Relaxed surfaces of ErScZr2Ru4 (P4/mmm)

Miller indices refer to the conventional cell with roughly a = 3.3 Å, c = 13.1 Å. A slab's termination, or an adsorbate's site, needn't be the most stable one. Unless it was free, the lattice is the bulk crystal's, which may come from another functional.

A (001) slab (2 Er, 8 Ru, 2 Sc and 4 Zr atoms), relaxed in r2SCAN:
16
Lattice="4.611 0 0 0 4.611 0 0 0 28.3732" pbc="T T F"
Er 0 0 7.907
Ru 2.305 0 9.478
Ru 0 2.305 9.478
Zr 2.305 2.305 10.874
Zr 0 0 11.082
Ru 2.305 0 12.586
Ru 0 2.305 12.586
Sc 2.305 2.305 14.136
Sc 0 0 14.237
Ru 2.305 0 15.787
Ru 0 2.305 15.787
Zr 2.305 2.305 17.291
Zr 0 0 17.499
Ru 2.305 0 18.895
Ru 0 2.305 18.895
Er 2.305 2.305 20.467

A (001) slab (1 Er, 4 Ru, 1 Sc and 2 Zr atoms), relaxed in r2SCAN with the first 4 atoms held:
8
Lattice="3.2605 0 0 0 3.2605 0 0 0 26.5999" pbc="T T F"
Zr 0 0 10.984
Ru 1.63 1.63 12.563
Sc 0 0 14.187
Ru 1.63 1.63 15.81
Er 0 0 7.698
Ru 1.63 1.63 9.305
Zr 0 0 17.446
Ru 1.63 1.63 18.8

A (110) slab (5 Er, 20 Ru, 5 Sc and 10 Zr atoms), relaxed in r2SCAN:
40
Lattice="4.611 0 0 0 13.0932 0 0 0 24.502" pbc="T T F"
Er 2.305 0 7.421
Ru 0 1.82 7.742
Zr 2.305 3.341 7.728
Sc 2.305 6.547 7.74
Zr 2.305 9.752 7.728
Ru 0 11.273 7.742
Ru 0 4.916 7.832
Ru 0 8.178 7.832
Er 0 0 9.875
Ru 2.305 1.737 9.9
Ru 2.305 11.356 9.9
Zr 0 3.319 9.961
Ru 2.305 4.919 9.966
Sc 0 6.547 9.993
Ru 2.305 8.174 9.966
Zr 0 9.774 9.961
Er 2.305 0 12.251
Ru 0 1.737 12.251
Zr 2.305 3.319 12.251
Ru 0 4.915 12.251
Sc 2.305 6.547 12.251
Ru 0 8.178 12.251
Zr 2.305 9.774 12.251
Ru 0 11.356 12.251
Zr 0 3.319 14.541
Ru 2.305 4.919 14.536
Sc 0 6.547 14.509
Ru 2.305 8.174 14.536
Zr 0 9.774 14.541
Er 0 0 14.627
Ru 2.305 1.737 14.602
Ru 2.305 11.356 14.602
Ru 0 4.916 16.67
Ru 0 8.178 16.67
Ru 0 1.82 16.76
Zr 2.305 3.341 16.774
Sc 2.305 6.547 16.762
Zr 2.305 9.752 16.774
Ru 0 11.273 16.76
Er 2.305 0 17.081

A (104) slab (5 Er, 20 Ru, 5 Sc and 10 Zr atoms), relaxed in r2SCAN:
40
Lattice="3.2605 0 0 0 18.4803 0 0 0 24.713" pbc="T T F"
Zr 0 4.607 7.734
Er 0 9.333 7.653
Ru 1.63 6.724 7.751
Zr 0 14.002 7.821
Ru 1.63 2.318 7.919
Ru 1.63 11.783 7.914
Ru 1.63 16.123 7.934
Sc 0 18.429 7.852
Zr 0 2.297 10.031
Ru 1.63 4.583 9.966
Er 0 6.987 10.01
Ru 1.63 9.385 10.027
Zr 0 11.658 10.048
Ru 1.63 13.938 10.079
Sc 0 16.196 10.124
Ru 1.63 18.476 10.084
Ru 1.63 2.254 12.3
Zr 0 9.344 12.342
Ru 1.63 11.612 12.314
Zr 0 0.006 12.371
Er 0 4.675 12.356
Ru 1.63 7.095 12.413
Sc 0 13.915 12.356
Ru 1.63 16.218 12.399
Ru 1.63 9.353 14.629
Sc 0 11.633 14.589
Ru 1.63 13.892 14.634
Er 0 2.362 14.703
Ru 1.63 4.766 14.747
Zr 0 7.053 14.682
Zr 0 16.171 14.665
Ru 1.63 18.445 14.686
Ru 1.63 7.031 16.794
Ru 1.63 11.707 16.779
Ru 1.63 16.046 16.799
Sc 0 9.4 16.861
Zr 0 13.828 16.892
Ru 1.63 2.625 16.962
Zr 0 4.742 16.979
Er 0 0.016 17.06

A (103) slab (8 Er, 32 Ru, 8 Sc and 16 Zr atoms), relaxed in r2SCAN:
64
Lattice="3.2605 0 0 0 32.6868 0 0 0 25.7282" pbc="T T F"
Sc 0 4.911 7.848
Ru 1.63 2.851 8.242
Ru 1.63 19.069 8.2
Zr 0 0.7 8.417
Zr 0 17.081 8.355
Ru 1.63 14.863 8.823
Ru 1.63 31.265 8.829
Er 0 12.473 8.871
Er 0 28.822 8.887
Ru 1.63 10.069 9.336
Ru 1.63 26.352 9.331
Zr 0 7.92 9.54
Zr 0 24.217 9.555
Ru 1.63 5.582 9.869
Ru 1.63 22.047 9.966
Sc 0 19.668 10.216
Sc 0 3.226 10.401
Ru 1.63 17.369 10.595
Ru 1.63 0.996 10.672
Zr 0 15.106 10.936
Zr 0 31.432 10.983
Ru 1.63 12.856 11.287
Ru 1.63 29.202 11.263
Er 0 10.519 11.573
Er 0 26.852 11.556
Ru 1.63 8.094 11.741
Ru 1.63 24.469 11.792
Zr 0 22.242 12.127
Zr 0 5.871 12.155
Ru 1.63 19.992 12.509
Ru 1.63 3.623 12.573
Sc 0 17.721 12.793
Sc 0 1.306 12.936
Ru 1.63 15.404 13.155
Ru 1.63 31.722 13.22
Zr 0 13.156 13.573
Zr 0 29.472 13.601
Ru 1.63 27.245 13.936
Ru 1.63 10.933 13.988
Er 0 8.508 14.155
Er 0 24.863 14.172
Ru 1.63 6.171 14.441
Ru 1.63 22.512 14.466
Zr 0 20.282 14.745
Zr 0 3.922 14.793
Ru 1.63 1.659 15.133
Ru 1.63 18.031 15.056
Sc 0 15.801 15.327
Sc 0 32.047 15.512
Ru 1.63 29.668 15.762
Ru 1.63 13.445 15.86
Zr 0 11.107 16.189
Zr 0 27.497 16.174
Ru 1.63 8.959 16.392
Ru 1.63 25.362 16.397
Er 0 22.892 16.842
Ru 1.63 4.165 16.905
Er 0 6.555 16.857
Ru 1.63 20.449 16.899
Zr 0 18.327 17.311
Zr 0 1.947 17.373
Ru 1.63 16.176 17.487
Ru 1.63 32.646 17.529
Sc 0 14.116 17.881
